Relaxed structures: Pbcm PbO(100) on F-43m AlP(110)

4 cells of PbO(100) on 5 of AlP(110), with [010] along [001]; the film is strained by +2.2% and −0.7% in the plane and +0.0% along its normal. The learned potential PET-MAD placed the film on the substrate, for up to three pairs of terminations. DFT then relaxed up to 6 Å on each side of the interface, with the rest of the substrate held and the rest of the film rigid, and the same atoms of each slab alone.

The strained slab of Pbcm PbO(100) alone (64 O and 64 Pb atoms), relaxed in r2SCAN+rVV10:
128
Lattice="0 5.4636 0 -19.3167 0 0 0 0 33.6" pbc="T T F"
Pb -18.983 2.614 6.57
Pb -14.154 2.615 6.57
Pb -9.325 2.615 6.571
Pb -4.496 2.614 6.57
Pb -16.569 5.212 6.568
Pb -11.74 5.213 6.57
Pb -6.91 5.213 6.57
Pb -2.081 5.213 6.569
O -16.397 3.038 7.136
O -11.567 3.039 7.137
O -6.738 3.039 7.138
O -1.909 3.039 7.138
O -18.811 4.788 7.138
O -13.982 4.79 7.137
O -9.153 4.79 7.139
O -4.323 4.788 7.138
O -16.399 0.309 8.706
O -11.569 0.31 8.707
O -6.741 0.309 8.707
O -1.912 0.308 8.707
O -18.813 2.055 8.708
O -13.984 2.055 8.707
O -9.155 2.056 8.709
O -4.326 2.056 8.708
Pb -16.565 2.483 9.277
Pb -11.736 2.484 9.278
Pb -6.906 2.483 9.279
Pb -2.077 2.482 9.278
Pb -18.98 5.346 9.278
Pb -14.151 5.346 9.277
Pb -9.322 5.346 9.279
Pb -4.492 5.346 9.278
Pb -18.932 2.647 12.501
Pb -14.103 2.647 12.501
Pb -9.274 2.647 12.501
Pb -4.445 2.647 12.501
Pb -16.517 5.247 12.502
Pb -11.688 5.247 12.502
Pb -6.859 5.247 12.502
Pb -2.03 5.247 12.502
O -16.517 3.058 13.054
O -11.688 3.058 13.054
O -6.858 3.058 13.054
O -2.029 3.058 13.054
O -18.932 4.835 13.053
O -14.102 4.835 13.053
O -9.273 4.835 13.053
O -4.444 4.835 13.053
O -16.517 0.327 14.661
O -11.688 0.327 14.661
O -6.859 0.327 14.661
O -2.029 0.327 14.661
O -18.931 2.102 14.66
O -14.102 2.102 14.66
O -9.273 2.102 14.66
O -4.444 2.102 14.66
Pb -16.518 2.515 15.214
Pb -11.688 2.515 15.214
Pb -6.859 2.515 15.214
Pb -2.03 2.515 15.214
Pb -18.932 5.378 15.213
Pb -14.103 5.378 15.213
Pb -9.274 5.378 15.213
Pb -4.445 5.378 15.213
Pb -18.932 2.647 18.414
Pb -14.103 2.647 18.414
Pb -9.274 2.647 18.414
Pb -4.445 2.647 18.414
Pb -16.517 5.247 18.414
Pb -11.688 5.247 18.414
Pb -6.859 5.247 18.414
Pb -2.03 5.247 18.414
O -16.517 3.058 18.966
O -11.688 3.058 18.966
O -6.858 3.058 18.966
O -2.029 3.058 18.966
O -18.932 4.835 18.966
O -14.102 4.835 18.966
O -9.273 4.835 18.966
O -4.444 4.835 18.966
O -16.517 0.327 20.574
O -11.688 0.327 20.574
O -6.859 0.327 20.574
O -2.029 0.327 20.574
O -18.931 2.102 20.573
O -14.102 2.102 20.573
O -9.273 2.102 20.573
O -4.444 2.102 20.573
Pb -16.518 2.515 21.126
Pb -11.688 2.515 21.126
Pb -6.859 2.515 21.126
Pb -2.03 2.515 21.126
Pb -18.932 5.378 21.126
Pb -14.103 5.378 21.126
Pb -9.274 5.378 21.126
Pb -4.445 5.378 21.126
Pb -18.913 2.637 24.346
Pb -14.084 2.637 24.346
Pb -9.255 2.637 24.346
Pb -4.426 2.637 24.346
Pb -16.499 5.233 24.343
Pb -11.669 5.233 24.343
Pb -6.84 5.233 24.343
Pb -2.011 5.233 24.343
O -16.515 3.047 24.889
O -11.686 3.047 24.889
O -6.857 3.047 24.889
O -2.028 3.047 24.889
O -18.928 4.824 24.889
O -14.099 4.824 24.889
O -9.27 4.824 24.889
O -4.441 4.824 24.889
O -16.509 0.313 26.5
O -11.679 0.313 26.5
O -6.85 0.313 26.5
O -2.021 0.313 26.5
O -18.925 2.094 26.502
O -14.096 2.094 26.502
O -9.267 2.094 26.502
O -4.438 2.094 26.502
Pb -16.507 2.5 27.044
Pb -11.678 2.5 27.044
Pb -6.849 2.5 27.044
Pb -2.019 2.5 27.044
Pb -18.922 5.367 27.043
Pb -14.092 5.367 27.043
Pb -9.263 5.367 27.043
Pb -4.434 5.367 27.043
